Relaxed structures from a DFT study of interstitial Fe in SiC (P63mc)

They can include metastable forms and reference structures, such as a clean host or a free molecule. Learned potentials proposed many of the starting structures, and made any amorphous part.

A periodic cell (C48FeSi48, charge +2), relaxed in r2SCAN:
97
Lattice="0 0 10.0772 9.2335 5.3309 0 0 10.6619 0" pbc="T T T"
Si 3.07 5.323 0
Si 6.149 5.327 0
Si 4.604 7.989 0.001
Si 6.145 10.657 0.001
Si 9.223 10.652 0.001
Si 7.689 13.32 0.002
C 1.528 2.637 1.923
C 4.685 2.705 1.856
C 3.074 5.304 1.892
C 6.162 5.338 1.893
C 1.529 7.898 1.857
C 4.589 7.993 1.893
C 7.607 8.034 1.857
C 9.218 10.636 1.892
C 0.01 10.666 1.922
C 3.049 10.665 1.923
C 6.133 10.669 1.893
C 7.704 13.326 1.895
Si 1.528 4.444 2.55
Si 4.628 4.462 2.526
Si 3.08 7.068 2.523
Si 6.113 7.106 2.525
Si 9.062 7.194 2.465
Si 1.529 9.579 2.464
Si 4.614 9.761 2.55
Si 7.663 9.792 2.525
Si 6.177 12.436 2.526
Si 9.211 12.4 2.525
Si 3.229 12.525 2.467
Si 7.678 15.093 2.551
Fe 1.529 0.882 3.216
C 0.001 1.765 4.412
C 1.529 4.449 4.43
C 4.605 4.433 4.416
C 3.067 7.105 4.415
C 6.148 7.099 4.416
C 1.53 9.778 4.411
C 4.619 9.759 4.43
C 7.687 9.763 4.416
C 3.059 12.427 4.413
C 6.143 12.429 4.416
C 9.223 12.435 4.416
C 7.674 15.09 4.431
Si 1.529 7.975 5.047
Si 7.673 7.996 5.048
Si 1.531 2.709 5.086
Si 3.074 5.33 5.053
Si 6.14 5.325 5.054
Si 4.609 7.982 5.054
Si 3.113 10.63 5.085
Si 6.154 10.656 5.055
Si 9.219 10.659 5.054
Si 4.622 13.328 5.051
Si 7.683 13.313 5.055
Si 9.182 15.962 5.086
C 1.531 2.66 6.947
C 3.071 5.323 6.933
C 6.146 5.326 6.934
C 1.53 7.993 6.928
C 4.606 7.987 6.934
C 7.689 7.987 6.93
C 3.07 10.654 6.946
C 6.147 10.658 6.935
C 9.221 10.654 6.934
C 4.604 13.318 6.931
C 7.687 13.318 6.935
C 9.225 15.985 6.946
Si 3.072 3.552 7.569
Si 1.531 6.205 7.556
Si 4.608 6.212 7.568
Si 7.682 6.212 7.567
Si 3.071 8.874 7.567
Si 6.14 8.882 7.556
Si 9.223 8.882 7.567
Si 1.532 11.544 7.564
Si 4.612 11.543 7.568
Si 7.687 11.543 7.569
Si 6.154 14.213 7.557
Si 9.223 14.205 7.567
C 1.531 6.201 9.446
C 6.136 8.884 9.446
C 6.16 14.216 9.447
C 3.073 3.544 9.467
C 4.61 6.213 9.462
C 7.69 6.217 9.464
C 3.065 8.879 9.465
C 9.224 8.875 9.465
C 1.531 11.545 9.456
C 4.606 11.547 9.466
C 7.686 11.544 9.463
C 9.229 14.21 9.465
Si 1.53 7.966 10.047
Si 7.665 8.002 10.046
Si 4.629 13.332 10.047
Si 1.53 2.648 10.068
Si 0.002 10.661 10.068
Si 3.058 10.66 10.069

A periodic cell (C48FeSi48, charge +2, atomic moments summing to 1.9 μB), relaxed in r2SCAN:
97
Lattice="0 0 10.0772 9.2335 5.3309 0 0 10.6619 0" pbc="T T T"
Si 3.068 5.323 0.002
Si 6.143 5.329 -0.001
Si 4.604 7.989 0.001
Si 6.143 10.655 0.003
Si 9.219 10.653 0
Si 7.686 13.317 0
C 1.529 2.655 1.902
C 4.687 2.705 1.857
C 3.072 5.31 1.893
C 6.148 5.337 1.889
C 9.198 5.31 1.874
C 1.527 7.906 1.859
C 4.59 7.994 1.892
C 7.619 8.025 1.861
C 9.215 10.639 1.891
C 3.047 10.666 1.932
C 6.132 10.663 1.894
C 7.697 13.316 1.89
Si 3.213 1.873 2.435
Si 9.089 7.156 2.437
Si 1.492 9.607 2.428
Si 1.526 4.449 2.538
Si 7.663 4.423 2.528
Si 4.621 4.463 2.527
Si 3.078 7.076 2.525
Si 6.117 7.104 2.523
Si 4.613 9.759 2.547
Si 7.667 9.785 2.523
Si 6.176 12.431 2.527
Si 9.208 12.403 2.525
Fe 1.57 11.539 3.365
C 0.013 1.754 4.418
C 3.096 1.795 4.446
C 4.61 4.44 4.416
C 1.531 4.453 4.424
C 3.074 7.106 4.416
C 6.156 7.1 4.415
C 1.518 9.765 4.43
C 4.622 9.759 4.428
C 7.694 9.761 4.415
C 6.152 12.428 4.417
C 9.227 12.435 4.416
C 7.669 15.088 4.419
Si 6.14 5.327 5.049
Si 7.676 7.997 5.048
Si 7.687 13.312 5.05
Si 1.547 2.727 5.098
Si 3.077 5.33 5.051
Si 1.533 7.968 5.051
Si 4.614 7.983 5.054
Si 3.129 10.632 5.097
Si 6.157 10.656 5.054
Si 9.222 10.661 5.051
Si 4.639 13.337 5.06
Si 9.166 15.943 5.1
C 3.072 5.324 6.932
C 6.146 5.328 6.929
C 1.532 7.991 6.931
C 4.607 7.987 6.934
C 7.693 7.987 6.926
C 6.149 10.656 6.934
C 9.222 10.655 6.931
C 4.614 13.323 6.94
C 7.689 13.318 6.93
C 1.532 2.664 6.954
C 3.072 10.655 6.954
C 9.219 15.983 6.953
Si 1.528 0.882 7.563
Si 3.079 3.553 7.57
Si 1.532 6.204 7.557
Si 4.609 6.212 7.567
Si 7.676 6.214 7.566
Si 3.072 8.873 7.57
Si 6.143 8.881 7.556
Si 9.222 8.885 7.568
Si 4.617 11.548 7.571
Si 7.687 11.544 7.567
Si 6.159 14.216 7.559
Si 9.223 14.198 7.566
C 6.162 3.557 9.447
C 1.528 6.198 9.446
C 6.136 8.884 9.447
C 1.52 0.882 9.456
C 3.074 3.546 9.464
C 4.604 6.214 9.46
C 7.678 6.219 9.455
C 3.063 8.879 9.47
C 9.219 8.877 9.461
C 4.604 11.549 9.471
C 7.682 11.542 9.46
C 9.226 14.201 9.456
Si 4.631 2.675 10.046
Si 1.526 7.963 10.046
Si 7.665 7.999 10.049
Si 1.527 2.655 10.059
Si 9.212 5.319 10.05
Si 3.051 10.664 10.065

A periodic cell (C48FeSi48, charge +4), relaxed in r2SCAN:
97
Lattice="0 0 10.0772 9.2335 5.3309 0 0 10.6619 0" pbc="T T T"
Fe 1.563 0.995 1.302
C 1.545 2.691 1.905
C 3.098 5.317 1.878
C 6.179 5.34 1.88
C 1.552 7.962 1.881
C 4.611 7.993 1.877
C 7.671 8.009 1.882
C 0.021 10.649 1.869
C 3.083 10.634 1.877
C 9.232 10.647 1.876
C 6.163 10.672 1.881
C 4.667 13.339 1.881
C 7.727 13.327 1.877
Si 1.551 4.513 2.542
Si 4.643 4.454 2.535
Si 0.011 7.095 2.531
Si 3.096 7.094 2.53
Si 6.144 7.107 2.534
Si 4.68 9.743 2.537
Si 7.695 9.785 2.533
Si 6.199 12.438 2.534
Si 7.67 15.078 2.541
Si 9.084 7.141 2.633
Si 1.558 9.649 2.612
Si 3.255 12.479 2.639
C 1.552 4.434 4.415
C 4.635 4.441 4.414
C 0.016 7.1 4.411
C 3.089 7.101 4.41
C 6.163 7.108 4.413
C 1.552 9.76 4.445
C 4.628 9.771 4.412
C 7.704 9.771 4.413
C 6.177 12.438 4.414
C 7.712 15.103 4.412
C 9.227 7.108 4.453
C 3.114 12.439 4.458
Si 1.552 2.667 5.049
Si 0.003 5.33 5.042
Si 3.102 5.33 5.042
Si 6.166 5.336 5.045
Si 4.623 7.985 5.044
Si 6.173 10.665 5.044
Si 7.716 13.317 5.044
Si 1.553 7.966 5.058
Si 7.676 8.011 5.064
Si 0.006 10.648 5.059
Si 3.099 10.646 5.059
Si 4.665 13.342 5.065
C 1.554 2.664 6.941
C 0.015 5.331 6.919
C 3.092 5.331 6.919
C 6.171 5.327 6.922
C 1.554 7.986 6.929
C 4.633 7.991 6.922
C 7.7 7.998 6.934
C 0.009 10.655 6.942
C 3.098 10.654 6.942
C 6.171 10.658 6.922
C 4.642 13.328 6.935
C 7.709 13.323 6.922
Si 3.114 3.567 7.527
Si 4.633 6.216 7.549
Si 7.691 6.225 7.54
Si 0.013 8.86 7.539
Si 3.097 8.859 7.538
Si 9.229 8.899 7.526
Si 1.554 11.535 7.501
Si 7.708 11.548 7.548
Si 4.652 11.554 7.54
Si 1.554 6.212 7.551
Si 6.162 8.886 7.556
Si 6.181 14.218 7.556
C 3.12 3.575 9.431
C 1.555 6.217 9.449
C 4.633 6.217 9.446
C 7.684 6.227 9.438
C 0.01 8.857 9.436
C 3.1 8.855 9.436
C 9.224 8.905 9.431
C 7.71 11.549 9.444
C 4.658 11.558 9.44
C 6.169 8.886 9.451
C 1.558 11.531 9.452
C 6.175 14.217 9.451
Si 1.554 2.784 9.893
Si 3.201 10.598 9.977
Si 9.138 15.931 9.983
Si 6.152 5.325 10.067
Si 0.011 5.355 10.064
Si 3.097 5.354 10.065
Si 1.554 7.988 10.066
Si 4.647 7.981 10.065
Si 7.695 7.998 10.064
Si 6.191 10.655 10.068
Si 4.647 13.33 10.064
Si 7.697 13.314 10.066

A periodic cell (C48FeSi48, charge +4, atomic moments summing to 1.8 μB), relaxed in r2SCAN:
97
Lattice="0 0 10.0772 9.2335 5.3309 0 0 10.6619 0" pbc="T T T"
Fe 1.587 0.934 1.27
C 1.529 2.697 1.902
C 0.002 5.321 1.877
C 3.096 5.322 1.879
C 6.166 5.336 1.883
C 1.549 7.96 1.882
C 4.618 7.987 1.877
C 7.674 8.008 1.881
C 3.108 10.622 1.891
C 6.167 10.667 1.88
C 4.658 13.34 1.882
C 7.714 13.32 1.882
C 9.215 15.963 1.889
Si 1.553 4.509 2.539
Si 4.638 4.457 2.534
Si 0.006 7.098 2.53
Si 3.1 7.094 2.528
Si 6.154 7.102 2.531
Si 4.688 9.737 2.537
Si 7.702 9.785 2.529
Si 6.191 12.435 2.533
Si 7.667 15.078 2.543
Si 9.125 7.167 2.619
Si 1.552 9.648 2.608
Si 3.228 12.499 2.634
C 0.002 1.777 4.449
C 1.551 4.441 4.413
C 4.632 4.442 4.415
C 0.011 7.103 4.412
C 3.089 7.102 4.41
C 6.166 7.105 4.412
C 1.55 9.762 4.444
C 4.629 9.769 4.412
C 7.704 9.771 4.411
C 6.172 12.437 4.414
C 7.705 15.1 4.419
C 3.106 12.444 4.457
Si 0.002 5.331 5.042
Si 3.097 5.33 5.044
Si 6.164 5.331 5.047
Si 4.626 7.983 5.042
Si 6.172 10.664 5.043
Si 7.707 13.319 5.046
Si 1.548 2.676 5.051
Si 1.55 7.966 5.055
Si 7.68 8.008 5.058
Si 3.1 10.649 5.051
Si 0 10.65 5.052
Si 4.657 13.341 5.064
C 1.554 2.671 6.935
C 0.015 5.333 6.919
C 3.094 5.332 6.922
C 6.171 5.329 6.925
C 1.553 7.986 6.929
C 4.635 7.992 6.92
C 7.702 7.998 6.93
C 0.01 10.656 6.936
C 3.1 10.656 6.935
C 6.173 10.659 6.921
C 4.642 13.33 6.935
C 7.71 13.325 6.924
Si 3.111 3.566 7.534
Si 7.695 6.224 7.542
Si 0.014 8.866 7.542
Si 3.096 8.861 7.532
Si 9.23 8.898 7.53
Si 1.554 11.547 7.495
Si 4.651 11.555 7.535
Si 1.554 6.21 7.553
Si 4.633 6.216 7.551
Si 6.163 8.886 7.554
Si 7.708 11.55 7.55
Si 6.179 14.218 7.56
C 3.12 3.575 9.437
C 1.556 6.216 9.449
C 4.634 6.215 9.445
C 7.684 6.226 9.44
C 3.101 8.848 9.432
C 0.011 8.857 9.44
C 6.17 8.885 9.45
C 9.222 8.909 9.431
C 1.55 11.546 9.421
C 4.667 11.559 9.436
C 7.711 11.551 9.444
C 6.176 14.216 9.454
Si 1.553 2.804 9.938
Si 3.224 10.585 9.963
Si 9.142 15.93 9.993
Si 6.155 5.324 10.073
Si 0.011 5.356 10.068
Si 3.099 5.354 10.07
Si 1.553 7.984 10.069
Si 4.653 7.975 10.068
Si 7.699 7.999 10.067
Si 6.199 10.654 10.07
Si 4.647 13.333 10.068
Si 7.699 13.314 10.073

A periodic cell (C48FeSi48, charge +4, atomic moments summing to 3.6 μB), relaxed in r2SCAN:
97
Lattice="0 0 10.0772 9.2335 5.3309 0 0 10.6619 0" pbc="T T T"
Si -0.001 5.333 -0.001
Si 4.62 7.993 -0.001
C -0.001 -0.002 1.884
C 1.536 2.662 1.886
C 4.68 2.702 1.854
C 3.081 5.318 1.885
C 6.163 5.338 1.885
C 1.539 7.921 1.855
C 4.605 7.996 1.885
C 7.63 8.033 1.856
C 3.072 10.663 1.887
C 6.147 10.672 1.885
C 9.226 10.651 1.885
C 7.705 13.328 1.884
Si 3.188 1.842 2.377
Si 9.121 7.169 2.381
Si 1.535 9.644 2.376
Si 7.679 4.433 2.521
Si 1.538 4.46 2.521
Si 4.63 4.465 2.516
Si 3.092 7.085 2.515
Si 6.131 7.107 2.515
Si 4.632 9.764 2.521
Si 7.681 9.796 2.515
Si 6.181 12.439 2.517
Si 9.221 12.418 2.516
Fe 1.544 11.546 3.667
C 3.101 1.791 4.424
C 4.611 4.444 4.406
C 7.666 4.426 4.41
C 1.535 4.475 4.41
C 3.082 7.112 4.406
C 6.154 7.101 4.407
C 9.211 7.118 4.416
C 1.537 9.747 4.42
C 4.645 9.755 4.41
C 7.699 9.775 4.406
C 6.154 12.432 4.406
C 9.227 12.44 4.407
Si 3.084 5.338 5.047
Si 6.135 5.333 5.048
Si 4.616 7.979 5.048
Si 6.166 10.665 5.048
Si 9.217 10.671 5.049
Si 7.686 13.309 5.048
Si 4.655 2.688 5.052
Si 1.532 2.789 5.127
Si 9.121 5.269 5.129
Si 1.534 7.939 5.054
Si 7.641 8.022 5.053
Si 3.185 10.595 5.129
C 4.619 2.667 6.924
C 3.08 5.332 6.922
C 6.154 5.332 6.923
C 1.54 7.994 6.924
C 4.616 7.991 6.924
C 7.693 7.995 6.923
C 6.159 10.663 6.924
C 9.229 10.663 6.925
C 7.696 13.325 6.923
C 1.537 2.673 6.955
C 9.227 5.327 6.956
C 3.085 10.657 6.956
Si 1.536 0.887 7.56
Si 3.09 3.563 7.567
Si 6.164 3.558 7.558
Si 1.535 6.203 7.558
Si 4.613 6.215 7.566
Si 7.673 6.224 7.569
Si 3.078 8.864 7.568
Si 6.14 8.89 7.558
Si 9.214 8.895 7.569
Si 7.69 11.55 7.567
Si 4.631 11.557 7.567
Si 9.228 14.194 7.569
C 1.541 0.889 9.441
C 6.171 3.562 9.441
C 1.539 6.204 9.44
C 6.143 8.892 9.44
C 3.085 3.554 9.452
C 4.618 6.217 9.453
C 7.694 6.226 9.453
C 0.008 8.88 9.453
C 3.077 8.878 9.454
C 9.226 8.886 9.454
C 4.622 11.557 9.453
C 7.695 11.552 9.453
Si 0.002 0 10.039
Si 1.541 2.668 10.039
Si 4.644 2.681 10.042
Si 1.544 7.971 10.043
Si 7.675 8.01 10.043
Si 3.082 10.662 10.038
Si 3.084 5.333 10.075
Si 6.16 5.336 10.075
Si 6.161 10.665 10.075
Si 7.702 13.328 10.075

A periodic cell (C48FeSi48, atomic moments summing to 1.7 μB), relaxed in r2SCAN:
97
Lattice="0 0 10.0772 9.2335 5.3309 0 0 10.6619 0" pbc="T T T"
Si 4.611 2.663 0.01
Si 3.08 5.338 0.013
Si 6.143 5.328 0.009
Si 1.538 7.996 0.008
Si 4.62 7.992 0.014
Si 7.693 7.997 0.008
Si 6.161 10.661 0.014
Si 9.231 10.668 0.014
Si 7.685 13.319 0.009
Fe 1.422 0.82 1.339
C 4.627 2.672 1.896
C 1.546 2.778 1.926
C 0 5.344 1.9
C 3.086 5.344 1.898
C 6.143 5.33 1.897
C 9.136 5.277 1.925
C 1.545 7.963 1.896
C 4.627 7.99 1.9
C 7.668 8.019 1.896
C 3.181 10.614 1.928
C 6.171 10.663 1.898
C 7.687 13.317 1.897
Si 4.607 4.447 2.528
Si 7.652 4.419 2.539
Si 1.546 4.483 2.536
Si 3.094 7.104 2.53
Si 6.151 7.101 2.531
Si 4.655 9.76 2.536
Si 7.699 9.79 2.53
Si 6.154 12.43 2.528
Si 9.225 12.439 2.531
Si 3.115 1.798 2.561
Si 9.178 7.21 2.595
Si 1.601 9.677 2.594
C 3.076 1.777 4.433
C 4.61 4.441 4.423
C 7.679 4.434 4.426
C 1.54 4.462 4.427
C 3.082 7.111 4.425
C 6.157 7.105 4.426
C 4.634 9.766 4.428
C 7.699 9.777 4.425
C 6.15 12.436 4.423
C 9.231 12.443 4.426
C 9.224 7.119 4.452
C 1.544 9.761 4.451
Si 1.54 2.683 5.044
Si 6.148 5.329 5.048
Si 9.223 5.326 5.035
Si 3.093 10.655 5.044
Si 7.689 13.323 5.048
Si 4.617 2.666 5.052
Si 0.001 5.336 5.052
Si 3.079 5.336 5.052
Si 1.542 7.984 5.061
Si 4.622 7.996 5.052
Si 7.685 8.006 5.061
Si 6.161 10.661 5.052
C 1.539 2.675 6.923
C 4.616 2.666 6.935
C 0 5.332 6.938
C 3.079 5.333 6.937
C 6.147 5.329 6.931
C 9.225 5.327 6.921
C 1.54 7.988 6.938
C 4.617 7.997 6.938
C 7.687 8.003 6.938
C 3.086 10.658 6.923
C 6.158 10.663 6.937
C 7.688 13.322 6.931
Si 1.544 0.892 7.527
Si 7.683 6.223 7.547
Si 9.231 14.204 7.547
Si 3.08 3.557 7.561
Si 6.154 3.554 7.566
Si 1.54 6.216 7.572
Si 4.615 6.222 7.569
Si 3.078 8.883 7.562
Si 6.152 8.889 7.572
Si 9.231 8.887 7.562
Si 7.696 11.548 7.569
Si 4.62 11.551 7.562
C 1.541 0.891 9.357
C 7.666 6.226 9.437
C 9.224 14.189 9.437
C 3.087 3.564 9.454
C 6.153 3.553 9.461
C 1.54 6.218 9.465
C 4.615 6.221 9.461
C 3.08 8.874 9.457
C 6.154 8.887 9.465
C 9.224 8.893 9.457
C 7.695 11.549 9.461
C 4.63 11.554 9.455
Si 9.179 5.3 9.97
Si 1.538 2.712 10.056
Si 3.117 10.639 10.058

A periodic cell (C48FeSi48, charge -2), relaxed in r2SCAN:
97
Lattice="0 0 10.0772 9.2335 5.3309 0 0 10.6619 0" pbc="T T T"
Si 4.599 2.655 0.016
Si 0.001 5.334 0.018
Si 3.074 5.335 0.018
Si 6.152 5.329 0.017
Si 9.212 5.32 -0.001
Si 1.537 8.017 0.016
Si 4.619 7.997 0.017
Si 7.711 7.987 0.016
Si 6.157 10.657 0.018
Si 7.691 13.326 0.018
Fe 1.532 0.887 1.282
C 4.629 2.673 1.899
C 1.545 2.794 1.946
C 6.131 5.325 1.902
C 3.079 5.351 1.903
C 1.537 7.984 1.898
C 4.632 7.984 1.901
C 7.682 8.002 1.896
C 3.19 10.603 1.946
C 6.172 10.653 1.903
C 9.229 10.683 1.902
C 7.678 13.311 1.903
C 9.117 15.924 1.946
Si 3.097 1.79 2.544
Si 4.6 4.444 2.524
Si 7.665 4.428 2.532
Si 1.535 4.467 2.53
Si 3.083 7.118 2.523
Si 6.158 7.095 2.524
Si 9.208 7.118 2.543
Si 1.532 9.748 2.543
Si 4.635 9.759 2.529
Si 7.706 9.773 2.523
Si 6.149 12.425 2.524
Si 9.222 12.449 2.524
C 3.079 1.779 4.432
C 4.604 4.441 4.425
C 7.666 4.426 4.43
C 1.537 4.473 4.429
C 3.079 7.117 4.424
C 6.16 7.098 4.425
C 9.227 7.109 4.431
C 1.536 9.768 4.431
C 4.639 9.757 4.428
C 7.702 9.772 4.424
C 6.146 12.429 4.425
C 9.226 12.448 4.425
Si 1.537 2.679 5.025
Si 0.001 5.34 5.049
Si 3.073 5.341 5.05
Si 9.22 5.324 5.025
Si 4.625 7.994 5.049
Si 7.699 7.993 5.05
Si 3.087 10.655 5.025
Si 6.16 10.653 5.049
Si 4.61 2.662 5.05
Si 6.147 5.322 5.05
Si 1.537 8.002 5.051
Si 7.682 13.325 5.051
C 1.537 2.678 6.908
C 4.614 2.664 6.935
C 3.076 5.337 6.937
C 6.149 5.328 6.938
C 9.223 5.325 6.908
C 1.537 7.996 6.936
C 4.62 7.991 6.937
C 7.694 7.996 6.935
C 3.086 10.655 6.908
C 6.159 10.658 6.937
C 9.231 10.668 6.937
C 7.688 13.323 6.938
Si 1.538 0.889 7.537
Si 0.003 3.554 7.565
Si 3.074 3.554 7.566
Si 6.151 3.551 7.575
Si 1.538 6.224 7.576
Si 4.616 6.219 7.576
Si 7.696 6.216 7.565
Si 3.079 8.888 7.565
Si 6.158 8.882 7.575
Si 4.614 11.546 7.566
Si 7.693 11.549 7.576
Si 9.23 14.22 7.565
C 1.542 0.891 9.324
C 3.086 3.568 9.453
C 6.152 3.551 9.467
C 1.539 6.227 9.467
C 4.616 6.22 9.466
C 7.68 6.219 9.452
C 3.085 8.874 9.454
C 6.161 8.882 9.466
C 9.228 8.898 9.453
C 4.633 11.549 9.454
C 7.695 11.55 9.466
C 9.226 14.205 9.452
Si 1.539 2.687 10.075
Si 3.095 10.652 10.075

A periodic cell (C48FeSi48, charge -1, atomic moments summing to 0.9 μB), relaxed in r2SCAN:
97
Lattice="0 0 10.0772 9.2335 5.3309 0 0 10.6619 0" pbc="T T T"
Si 4.607 2.661 0.015
Si 0 5.334 0.016
Si 3.079 5.336 0.016
Si 6.149 5.331 0.013
Si 1.538 8.005 0.014
Si 4.619 7.997 0.016
Si 7.699 7.993 0.014
Si 6.158 10.661 0.016
Si 7.69 13.322 0.014
Fe 1.502 0.867 1.327
C 4.62 2.669 1.901
C 1.536 2.794 1.918
C 0.001 5.349 1.901
C 6.139 5.329 1.9
C 9.115 5.274 1.877
C 3.085 5.351 1.901
C 1.541 7.984 1.903
C 4.633 7.988 1.901
C 7.683 8.006 1.903
C 3.194 10.598 1.927
C 6.176 10.658 1.901
C 7.684 13.314 1.901
Si 4.604 4.446 2.528
Si 7.665 4.426 2.527
Si 1.544 4.477 2.531
Si 3.089 7.116 2.528
Si 6.157 7.099 2.528
Si 4.651 9.76 2.533
Si 7.706 9.78 2.527
Si 6.151 12.427 2.528
Si 9.226 12.445 2.528
Si 9.209 7.155 2.585
Si 1.576 9.734 2.578
Si 3.096 12.445 2.559
C 3.078 1.778 4.436
C 4.607 4.441 4.424
C 7.672 4.429 4.423
C 1.538 4.465 4.427
C 3.08 7.113 4.425
C 6.157 7.102 4.426
C 9.223 7.11 4.449
C 1.534 9.764 4.444
C 4.635 9.762 4.429
C 7.7 9.774 4.425
C 6.149 12.432 4.424
C 9.228 12.444 4.426
Si 1.538 2.679 5.038
Si 6.149 5.325 5.048
Si 9.217 5.322 5.036
Si 3.087 10.655 5.037
Si 7.685 13.324 5.048
Si 4.614 2.665 5.051
Si 0.001 5.337 5.051
Si 3.075 5.337 5.05
Si 1.539 7.991 5.055
Si 4.622 7.995 5.051
Si 7.689 8 5.057
Si 6.159 10.657 5.051
C 1.536 2.674 6.918
C 4.617 2.666 6.933
C 3.077 5.334 6.936
C 6.148 5.329 6.934
C 9.219 5.323 6.915
C 1.539 7.99 6.935
C 4.617 7.994 6.939
C 7.688 8.001 6.936
C 3.082 10.656 6.918
C 6.157 10.661 6.937
C 9.231 10.664 6.939
C 7.688 13.322 6.934
Si 1.533 0.886 7.537
Si 3.078 3.554 7.561
Si 6.154 3.553 7.571
Si 1.539 6.218 7.573
Si 4.615 6.22 7.572
Si 7.688 6.222 7.557
Si 3.076 8.884 7.565
Si 6.154 8.886 7.574
Si 9.231 8.885 7.564
Si 7.693 11.549 7.572
Si 4.615 11.551 7.562
Si 9.232 14.209 7.556
C 1.527 0.889 9.345
C 3.092 3.567 9.449
C 7.671 6.228 9.441
C 9.228 14.19 9.441
C 6.155 3.554 9.465
C 1.541 6.221 9.466
C 4.615 6.222 9.463
C 3.081 8.875 9.455
C 6.157 8.887 9.466
C 9.225 8.894 9.455
C 7.694 11.548 9.463
C 4.631 11.556 9.451
Si 9.179 15.958 10.032
Si 1.547 2.702 10.057
Si 3.106 10.651 10.064

A periodic cell (C48FeSi48, charge +1, atomic moments summing to 0.9 μB), relaxed in r2SCAN:
97
Lattice="0 0 10.0772 9.2335 5.3309 0 0 10.6619 0" pbc="T T T"
Si 1.527 2.646 0.003
Si 3.066 5.319 0.004
Si 6.144 5.33 0.001
Si 4.601 7.99 0.002
Si 9.221 10.649 0.001
Si 3.052 10.662 0.006
Si 6.141 10.655 0.004
Si 7.688 13.316 0.001
C 1.529 2.646 1.918
C 4.682 2.702 1.859
C 3.07 5.309 1.894
C 6.144 5.338 1.89
C 1.525 7.914 1.859
C 4.588 7.992 1.892
C 7.619 8.023 1.859
C 9.216 10.638 1.892
C 3.05 10.666 1.926
C 6.133 10.663 1.894
C 7.696 13.312 1.89
C 9.186 15.964 1.875
Si 3.221 1.864 2.494
Si 1.525 4.436 2.541
Si 4.62 4.46 2.527
Si 3.072 7.078 2.523
Si 6.116 7.106 2.523
Si 9.081 7.147 2.463
Si 1.494 9.616 2.467
Si 4.604 9.764 2.544
Si 7.666 9.782 2.522
Si 6.173 12.431 2.527
Si 9.212 12.403 2.524
Si 7.664 15.086 2.525
Fe 1.558 11.556 3.284
C 1.532 4.447 4.425
C 4.614 4.444 4.418
C 3.072 7.103 4.415
C 6.151 7.106 4.415
C 9.218 7.1 4.423
C 1.525 9.751 4.427
C 4.618 9.763 4.427
C 7.689 9.766 4.415
C 6.158 12.432 4.418
C 9.231 12.432 4.416
C 7.674 15.09 4.419
C 3.129 1.806 4.454
Si 3.076 5.327 5.049
Si 6.146 5.331 5.046
Si 1.535 7.979 5.049
Si 4.61 7.988 5.049
Si 7.683 7.996 5.046
Si 6.154 10.658 5.05
Si 9.224 10.657 5.048
Si 7.692 13.315 5.047
Si 1.55 2.696 5.072
Si 3.108 10.652 5.071
Si 4.642 13.339 5.067
Si 9.188 15.961 5.074
C 1.534 2.659 6.943
C 3.072 5.323 6.932
C 6.148 5.328 6.93
C 1.533 7.988 6.933
C 4.606 7.988 6.932
C 7.687 7.991 6.929
C 3.07 10.658 6.943
C 6.147 10.658 6.933
C 9.223 10.654 6.931
C 4.621 13.328 6.949
C 7.691 13.319 6.93
C 9.222 15.984 6.943
Si 3.077 3.549 7.569
Si 1.532 6.204 7.558
Si 4.609 6.213 7.564
Si 7.681 6.216 7.562
Si 3.071 8.877 7.565
Si 6.142 8.882 7.557
Si 9.225 8.88 7.564
Si 1.53 11.543 7.564
Si 4.614 11.548 7.569
Si 7.687 11.543 7.564
Si 6.162 14.217 7.564
Si 9.226 14.202 7.563
C 1.529 6.199 9.448
C 6.135 8.883 9.447
C 1.521 0.878 9.458
C 3.071 3.542 9.466
C 4.603 6.213 9.459
C 7.678 6.218 9.453
C 3.063 8.879 9.464
C 9.222 8.874 9.461
C 4.603 11.547 9.467
C 7.683 11.54 9.459
C 6.162 14.218 9.451
C 9.226 14.2 9.454
Si 9.212 5.318 10.064
Si 1.527 7.968 10.052
Si 7.666 7.998 10.051
Si 4.627 13.332 10.055
